Relaxed structures: F-43m CdTe(110) on Cmcm InI(010)

3 cells of CdTe(110) on 4 of InI(010), with [1-10] along [001]; the film is strained by +2.1% and −0.9% in the plane and −0.1% along its normal. The learned potential PET-MAD placed the film on the substrate, for up to three pairs of terminations. DFT then relaxed up to 6 Å on each side of the interface, with the rest of the substrate held and the rest of the film rigid, and the same atoms of each slab alone.

The interface (30 Cd, 32 I, 32 In and 30 Te atoms), relaxed in r2SCAN+rVV10:
124
Lattice="4.711 0 0 0 19.4077 0 0 0 60.48" pbc="T T F"
In 1.186 -0.001 6.819
In 1.186 4.851 6.819
In 1.186 9.703 6.819
In 1.186 14.555 6.819
I 3.544 2.431 7.393
I 3.544 7.283 7.393
I 3.544 12.135 7.393
I 3.544 16.986 7.393
I 1.181 0 10.028
I 1.181 4.852 10.028
I 1.181 9.704 10.028
I 1.181 14.556 10.028
In 3.527 2.416 10.608
In 3.527 7.268 10.608
In 3.527 12.119 10.608
In 3.527 16.971 10.608
In 1.178 2.426 13.123
In 1.178 7.278 13.123
In 1.178 12.13 13.123
In 1.178 16.982 13.123
I 3.533 0 13.711
I 3.533 4.852 13.711
I 3.533 9.704 13.711
I 3.533 14.556 13.711
I 1.178 2.426 16.33
I 1.178 7.278 16.33
I 1.178 12.13 16.33
I 1.178 16.982 16.33
In 3.533 0 16.918
In 3.533 4.852 16.918
In 3.533 9.704 16.918
In 3.533 14.556 16.918
In 1.178 0 19.437
In 1.178 4.852 19.437
In 1.178 9.704 19.437
In 1.178 14.556 19.437
I 3.533 2.426 20.025
I 3.533 7.278 20.025
I 3.533 12.13 20.025
I 3.533 16.982 20.025
I 1.178 0 22.644
I 1.178 4.852 22.644
I 1.178 9.704 22.644
I 1.178 14.556 22.644
In 3.533 2.426 23.233
In 3.533 7.278 23.233
In 3.533 12.13 23.233
In 3.533 16.982 23.233
In 1.174 2.437 25.516
In 1.176 12.11 25.808
In 1.175 16.994 25.799
In 1.175 7.258 25.895
I 3.531 0.081 26.201
I 3.531 4.767 26.231
I 3.53 9.675 26.423
I 3.53 14.568 26.371
I 1.171 12.141 29.017
I 1.17 17.006 29.037
I 1.169 7.245 29.188
In 3.525 19.388 29.494
In 3.522 4.774 29.576
In 3.525 14.599 29.59
In 3.525 9.74 29.68
I 1.167 2.42 30.455
Te 3.517 12.208 32.556
Te 3.522 18.631 32.648
Te 3.517 5.782 32.696
Cd 1.167 0.762 32.895
Cd 1.162 7.107 33.263
Cd 1.161 13.499 33.289
Te 1.163 2.621 35.049
Cd 3.518 4.198 35.046
Cd 3.517 10.785 34.984
Cd 3.518 17.214 35.026
Te 1.161 9.191 35.095
Te 1.162 15.604 35.087
Cd 1.161 0.997 37.358
Te 3.517 5.881 37.357
Cd 1.161 7.466 37.358
Te 3.517 12.351 37.357
Cd 1.161 13.936 37.358
Te 3.517 18.82 37.357
Te 1.162 2.647 39.662
Cd 3.517 4.232 39.663
Te 1.162 9.116 39.662
Cd 3.517 10.701 39.663
Te 1.162 15.585 39.662
Cd 3.517 17.17 39.663
Cd 1.161 0.997 41.968
Te 3.517 5.881 41.967
Cd 1.161 7.466 41.968
Te 3.517 12.351 41.967
Cd 1.161 13.936 41.968
Te 3.517 18.82 41.967
Te 1.162 2.647 44.272
Cd 3.517 4.232 44.273
Te 1.162 9.116 44.272
Cd 3.517 10.701 44.273
Te 1.162 15.585 44.272
Cd 3.517 17.17 44.273
Cd 1.161 0.997 46.578
Te 3.517 5.881 46.577
Cd 1.161 7.466 46.578
Te 3.517 12.351 46.577
Cd 1.161 13.936 46.578
Te 3.517 18.82 46.577
Te 1.162 2.647 48.882
Cd 3.517 4.232 48.883
Te 1.162 9.116 48.882
Cd 3.517 10.701 48.883
Te 1.162 15.585 48.882
Cd 3.517 17.17 48.883
Te 3.518 5.925 51.146
Te 3.518 12.394 51.146
Te 3.518 18.863 51.146
Cd 1.164 1.057 51.257
Cd 1.164 7.526 51.257
Cd 1.164 13.995 51.257
Cd 3.52 3.76 52.89
Cd 3.52 10.229 52.89
Cd 3.52 16.698 52.89
Te 1.165 2.491 53.671
Te 1.165 8.96 53.671
Te 1.165 15.429 53.671

The strained slab of F-43m CdTe(110) alone (30 Cd and 30 Te atoms), relaxed in r2SCAN+rVV10:
60
Lattice="4.711 0 0 0 19.4077 0 0 0 34.56" pbc="T T F"
Te 3.515 5.736 6.731
Te 3.515 12.205 6.729
Te 3.515 18.674 6.73
Cd 1.159 0.535 7.511
Cd 1.16 7.005 7.511
Cd 1.159 13.474 7.511
Cd 3.514 4.301 9.143
Cd 3.514 10.771 9.143
Cd 3.514 17.239 9.143
Te 1.157 2.701 9.255
Te 1.157 9.171 9.255
Te 1.158 15.639 9.255
Cd 1.156 1.008 11.518
Te 3.512 5.893 11.517
Cd 1.156 7.478 11.518
Te 3.512 12.362 11.517
Cd 1.156 13.947 11.518
Te 3.512 18.831 11.517
Te 1.157 2.658 13.822
Cd 3.512 4.243 13.823
Te 1.157 9.127 13.822
Cd 3.512 10.712 13.823
Te 1.157 15.597 13.822
Cd 3.512 17.181 13.823
Cd 1.156 1.008 16.128
Te 3.512 5.893 16.127
Cd 1.156 7.478 16.128
Te 3.512 12.362 16.127
Cd 1.156 13.947 16.128
Te 3.512 18.831 16.127
Te 1.157 2.658 18.432
Cd 3.512 4.243 18.433
Te 1.157 9.127 18.432
Cd 3.512 10.712 18.433
Te 1.157 15.597 18.432
Cd 3.512 17.181 18.433
Cd 1.156 1.008 20.738
Te 3.512 5.893 20.737
Cd 1.156 7.478 20.738
Te 3.512 12.362 20.737
Cd 1.156 13.947 20.738
Te 3.512 18.831 20.737
Te 1.157 2.658 23.042
Cd 3.512 4.243 23.043
Te 1.157 9.127 23.042
Cd 3.512 10.712 23.043
Te 1.157 15.597 23.042
Cd 3.512 17.181 23.043
Te 3.513 5.936 25.306
Te 3.513 12.405 25.306
Te 3.513 18.875 25.306
Cd 1.159 1.068 25.417
Cd 1.159 7.537 25.417
Cd 1.159 14.006 25.417
Cd 3.515 3.771 27.05
Cd 3.515 10.24 27.05
Cd 3.515 16.709 27.05
Te 1.159 2.502 27.831
Te 1.159 8.971 27.831
Te 1.159 15.44 27.831
